Relaxed point defects in OsAs4 (P21/c)

Each is one defect in a periodic cell, named by the atoms that it adds and removes. Nearby atoms may have rearranged, and its site needn't be the most stable one. Unless it was free, the lattice is the bulk crystal's, which may come from another functional.

One interstitial H atom (As40HOs10, charge +1), loosely relaxed in r2SCAN+rVV10:
51
Lattice="3.7858 -5.0353 7.3386 -6.317 0 7.3822 -5.0514 -10.0707 0.0218" pbc="T T T"
As -3.27 -6.71 0.613
As -4.309 -8.541 1.764
As -1.329 -0.988 1.835
As -2.353 -9.273 3.021
As -2.356 -4.194 3.032
Os -5.583 -7.544 3.718
Os -0.633 -2.52 3.678
H -4.061 -7.974 3.94
As -3.94 -10.895 4.308
As -3.927 -5.753 4.345
As -3.946 -0.831 4.332
As -1.977 -11.606 5.517
As 0.07 -9.1 5.504
As -1.978 -6.568 5.519
As 0.065 -4.063 5.508
As -1.98 -1.549 5.526
As -4.983 -9.142 5.591
As -7.022 -6.577 5.559
As -4.998 -4.017 5.562
As -3.026 -13.411 6.727
As -8.074 -8.39 6.752
As -3.023 -8.366 6.752
As -3.019 -3.338 6.751
Os -6.323 -10.086 7.394
Os -1.258 -10.067 7.351
Os -6.315 -5.035 7.381
Os -1.26 -5.039 7.36
As -4.55 -11.788 8.01
As -4.557 -6.736 8.009
As 0.492 -6.732 7.97
As -4.561 -1.707 7.998
As -5.594 -13.581 9.229
As -7.647 -11.077 9.222
As -2.586 -11.034 9.195
As -5.602 -8.544 9.222
As -0.55 -8.527 9.187
As -7.643 -6.014 9.231
As -2.594 -6.014 9.204
As -5.6 -3.501 9.22
As -3.63 -14.321 10.424
As -3.633 -9.254 10.426
As -3.637 -4.222 10.416
Os -1.894 -7.548 11.036
Os -6.946 -12.596 11.062
Os -6.961 -7.566 11.053
As -5.201 -10.899 11.674
As -5.216 -5.855 11.674
As -6.254 -14.136 12.885
As -3.255 -6.575 12.871
As -4.294 -8.371 14.095
Os -2.541 -5.042 14.706

One interstitial H atom (As40HOs10, charge -1), loosely relaxed in r2SCAN+rVV10:
51
Lattice="3.7858 -5.0353 7.3386 -6.317 0 7.3822 -5.0514 -10.0707 0.0218" pbc="T T T"
As -3.303 -6.709 0.734
As -1.33 -0.963 1.766
As -4.397 -8.563 1.895
As -2.373 -9.241 3.049
H -3.652 -5.78 2.953
As -2.207 -4.055 3.246
Os -0.497 -2.396 3.571
Os -5.838 -7.705 3.771
As -3.862 -10.853 4.328
As -4.163 -6.115 4.342
As -3.944 -0.836 4.279
As -2.016 -6.555 5.428
As -5.008 -4.108 5.439
As 0.094 -4.016 5.445
As -1.92 -1.513 5.434
As -1.933 -11.605 5.543
As 0.06 -9.096 5.502
As -4.984 -9.147 5.568
As -7.104 -6.626 5.591
As -2.995 -3.375 6.571
As -3.014 -13.409 6.711
As -3.013 -8.363 6.735
As -8.118 -8.395 6.828
Os -6.313 -5.043 7.337
Os -1.296 -5.016 7.272
Os -6.318 -10.11 7.382
Os -1.228 -10.098 7.394
As 0.493 -6.764 7.932
As -4.523 -1.703 7.886
As -4.559 -11.781 7.982
As -4.562 -6.74 7.971
As -5.645 -13.579 9.149
As -5.56 -3.465 9.123
As -7.675 -11.06 9.207
As -2.617 -11.099 9.229
As -5.609 -8.545 9.193
As -0.451 -8.541 9.243
As -2.593 -6.016 9.156
As -7.637 -5.905 9.267
As -3.722 -14.353 10.349
As -3.636 -9.263 10.397
As -3.629 -4.216 10.363
Os -6.953 -12.592 11.033
Os -1.904 -7.56 11.006
Os -6.946 -7.546 11.027
As -5.208 -5.844 11.639
As -5.229 -10.898 11.675
As -6.232 -14.128 12.863
As -3.244 -6.565 12.851
As -4.283 -8.378 14.065
Os -7.585 -15.08 14.695

One interstitial H atom (As40HOs10, atomic moments summing to 0.7 μB), loosely relaxed in r2SCAN+rVV10:
51
Lattice="3.7858 -5.0353 7.3386 -6.317 0 7.3822 -5.0514 -10.0707 0.0218" pbc="T T T"
As -3.31 -6.725 0.706
As -1.33 -0.955 1.778
As -4.393 -8.559 1.893
As -2.374 -9.248 3.043
H -3.643 -5.656 3.02
As -2.169 -4.017 3.004
Os -0.535 -2.434 3.599
Os -5.824 -7.695 3.77
As -3.871 -10.853 4.322
As -3.946 -0.835 4.286
As -4.16 -6.104 4.368
As -2.006 -6.567 5.446
As -4.992 -4.092 5.442
As -1.946 -11.612 5.531
As 0.059 -9.1 5.504
As 0.09 -4.033 5.455
As -1.943 -1.525 5.461
As -5 -9.15 5.566
As -7.098 -6.619 5.586
As -3.004 -3.366 6.626
As -3.018 -13.411 6.715
As -3.02 -8.371 6.729
As -8.112 -8.397 6.814
Os -6.303 -5.036 7.344
Os -1.292 -5.021 7.282
Os -6.32 -10.111 7.385
Os -1.241 -10.093 7.385
As 0.503 -6.748 7.922
As -4.529 -1.695 7.913
As -4.56 -11.785 7.984
As -4.561 -6.747 7.98
As -5.548 -3.474 9.141
As -5.638 -13.584 9.16
As -7.665 -11.065 9.216
As -2.618 -11.099 9.229
As -5.603 -8.556 9.198
As -0.503 -8.525 9.2
As -7.617 -5.974 9.228
As -2.593 -6.014 9.158
As -3.714 -14.347 10.365
As -3.637 -9.271 10.404
As -3.624 -4.221 10.377
Os -6.95 -12.597 11.04
Os -6.949 -7.55 11.032
Os -1.898 -7.558 11.002
As -5.206 -5.85 11.642
As -5.228 -10.9 11.678
As -6.238 -14.133 12.867
As -3.241 -6.565 12.851
As -4.279 -8.377 14.06
Os -7.58 -15.086 14.703
